Relaxed structures: Fm-3m BaO(100) on Pnma CaSnO3(010)

2 cells of BaO(100) on 1 of CaSnO3(010), with [010] along [001]; the film is strained by +3.0% and −0.1% in the plane and −0.7% along its normal. The learned potential PET-MAD placed the film on the substrate, for up to three pairs of terminations. DFT then relaxed up to 6 Å on each side of the interface, with the rest of the substrate held and the rest of the film rigid, and the same atoms of each slab alone.

The interface (14 Ba, 10 Ca, 44 O and 10 Sn atoms), relaxed in r2SCAN+rVV10:
78
Lattice="5.5101 0 0 0 5.6828 0 0 0 50.4" pbc="T T F"
O 3.226 2.615 7.08
O 5.038 5.455 7.082
Ca 2.883 0.353 7.27
Ca 5.385 3.196 7.27
O 1.038 1.751 8.646
O 1.718 4.591 8.647
Sn 0.018 0.011 9.038
Sn 2.738 2.852 9.037
O 3.804 1.102 9.459
O 4.463 3.944 9.459
O 0.571 0.222 11.012
Ca 5.439 2.531 11.026
O 2.184 3.063 11.012
Ca 2.826 5.372 11.026
O 3.842 1.141 12.555
O 4.423 3.982 12.555
Sn 0 0 12.98
Sn 2.755 2.841 12.98
O 1.087 1.7 13.406
O 1.668 4.542 13.406
Ca 2.678 0.306 14.952
O 3.325 2.624 14.952
Ca 0.077 3.147 14.952
O 4.94 5.465 14.952
O 1.087 1.7 16.498
O 1.668 4.542 16.498
Sn 0 0 16.923
Sn 2.755 2.841 16.923
O 3.842 1.141 17.349
O 4.423 3.982 17.349
O 0.57 0.218 18.894
Ca 5.433 2.535 18.894
O 2.185 3.059 18.894
Ca 2.832 5.377 18.894
O 3.84 1.134 20.441
O 4.425 3.975 20.441
Sn 2.745 2.836 20.858
Sn 0.009 5.677 20.858
O 1.076 1.703 21.293
O 1.678 4.544 21.293
Ca 2.712 0.283 22.849
O 3.27 2.633 22.819
Ca 0.042 3.124 22.848
O 4.993 5.474 22.819
O 1.113 1.671 24.488
O 1.64 4.512 24.489
Sn 2.77 2.836 24.811
Sn 5.493 5.678 24.811
O 3.849 1.132 25.025
O 4.415 3.974 25.025
Ba 5.487 2.706 26.921
O 2.6 2.827 26.926
Ba 2.776 5.547 26.921
O 0.153 5.668 26.926
Ba 2.743 2.744 29.663
O 5.471 2.823 29.691
Ba 0.009 5.586 29.663
O 2.792 5.668 29.691
O 2.754 2.762 32.385
Ba 5.509 2.762 32.385
Ba 2.754 5.604 32.385
O 5.509 5.604 32.385
Ba 2.754 2.762 35.125
O 5.509 2.762 35.125
O 2.754 5.604 35.125
Ba 5.509 5.604 35.125
O 2.754 2.762 37.865
Ba 5.509 2.762 37.865
Ba 2.754 5.604 37.865
O 5.509 5.604 37.865
Ba 2.756 2.767 40.62
Ba 0 5.608 40.62
O 5.499 2.757 40.678
O 2.744 5.598 40.678
O 2.75 2.742 43.192
O 5.505 5.583 43.192
Ba 5.508 2.76 43.318
Ba 2.752 5.601 43.318

The strained slab of Fm-3m BaO(100) alone (14 Ba and 14 O atoms), relaxed in r2SCAN+rVV10:
28
Lattice="5.5101 0 0 0 5.6828 0 0 0 30.24" pbc="T T F"
Ba 5.506 2.796 6.94
Ba 2.751 5.636 6.94
O 2.752 2.623 7.065
O 5.506 5.463 7.065
Ba 2.752 2.787 9.632
O 5.508 2.757 9.56
O 2.753 5.599 9.561
Ba 5.507 5.629 9.631
Ba 0 2.768 12.383
O 2.755 2.768 12.383
O 0 5.61 12.383
Ba 2.755 5.61 12.383
O 0 2.768 15.123
Ba 2.755 2.768 15.123
Ba 0 5.61 15.123
O 2.755 5.61 15.123
Ba 0 2.768 17.863
O 2.755 2.768 17.863
O 0 5.61 17.863
Ba 2.755 5.61 17.863
Ba 2.756 2.773 20.619
Ba 0.001 5.614 20.619
O 5.5 2.763 20.676
O 2.745 5.604 20.676
O 2.75 2.748 23.191
O 5.505 5.589 23.191
Ba 5.508 2.766 23.317
Ba 2.753 5.607 23.317

The interface (14 Ba, 10 Ca, 44 O and 10 Sn atoms), relaxed in r2SCAN+rVV10:
78
Lattice="5.5101 0 0 0 5.6828 0 0 0 50.4" pbc="T T F"
O 3.768 1.106 6.766
O 4.495 3.949 6.765
Sn 5.419 0.029 7.177
Sn 2.847 2.871 7.176
O 1.173 1.613 7.514
O 1.582 4.454 7.516
Ca 2.654 0.288 9.048
Ca 0.101 3.129 9.048
O 3.332 2.624 9.13
O 4.933 5.465 9.131
O 1.091 1.69 10.634
O 1.663 4.531 10.635
Sn 2.755 2.835 11.088
Sn 0 5.676 11.089
O 3.842 1.141 11.512
O 4.423 3.982 11.512
O 0.57 0.218 13.058
Ca 5.433 2.535 13.058
O 2.185 3.059 13.058
Ca 2.832 5.377 13.058
O 3.842 1.141 14.604
O 4.423 3.982 14.604
Sn 0 0 15.029
Sn 2.755 2.841 15.029
O 1.087 1.7 15.455
O 1.668 4.542 15.455
Ca 2.678 0.306 17.001
O 3.325 2.624 17.001
Ca 0.077 3.147 17.001
O 4.94 5.465 17.001
O 1.087 1.7 18.547
O 1.668 4.542 18.547
Sn 0 0 18.972
Sn 2.755 2.841 18.972
O 3.842 1.141 19.398
O 4.423 3.982 19.398
O 0.585 0.223 20.938
Ca 5.426 2.53 20.929
O 2.17 3.065 20.938
Ca 2.839 5.371 20.928
O 3.835 1.13 22.46
O 4.431 3.972 22.46
Sn 0.009 0 22.905
Sn 2.747 2.841 22.905
O 1.081 1.699 23.363
O 1.676 4.539 23.363
Ca 2.805 0.347 24.773
Ca 5.461 3.188 24.773
O 3.258 2.627 24.858
O 5.007 5.468 24.858
O 2.636 0.208 27.156
O 0.12 3.05 27.155
Ba 5.496 0.338 27.261
Ba 2.776 3.18 27.262
O 5.475 0.148 30.003
Ba 2.751 0.288 29.965
O 2.79 2.993 30.004
Ba 0.011 3.131 29.964
Ba 0.004 0.259 32.7
O 2.759 0.259 32.7
O 0.004 3.101 32.7
Ba 2.759 3.101 32.7
O 0.004 0.259 35.44
Ba 2.759 0.259 35.44
Ba 0.004 3.101 35.44
O 2.759 3.101 35.44
Ba 0.004 0.259 38.18
O 2.759 0.259 38.18
O 0.004 3.101 38.18
Ba 2.759 3.101 38.18
Ba 2.761 0.263 40.935
Ba 0.006 3.105 40.935
O 5.505 0.254 40.992
O 2.749 3.095 40.992
O 2.755 0.238 43.507
O 0 3.08 43.507
Ba 0.003 0.257 43.633
Ba 2.758 3.098 43.633
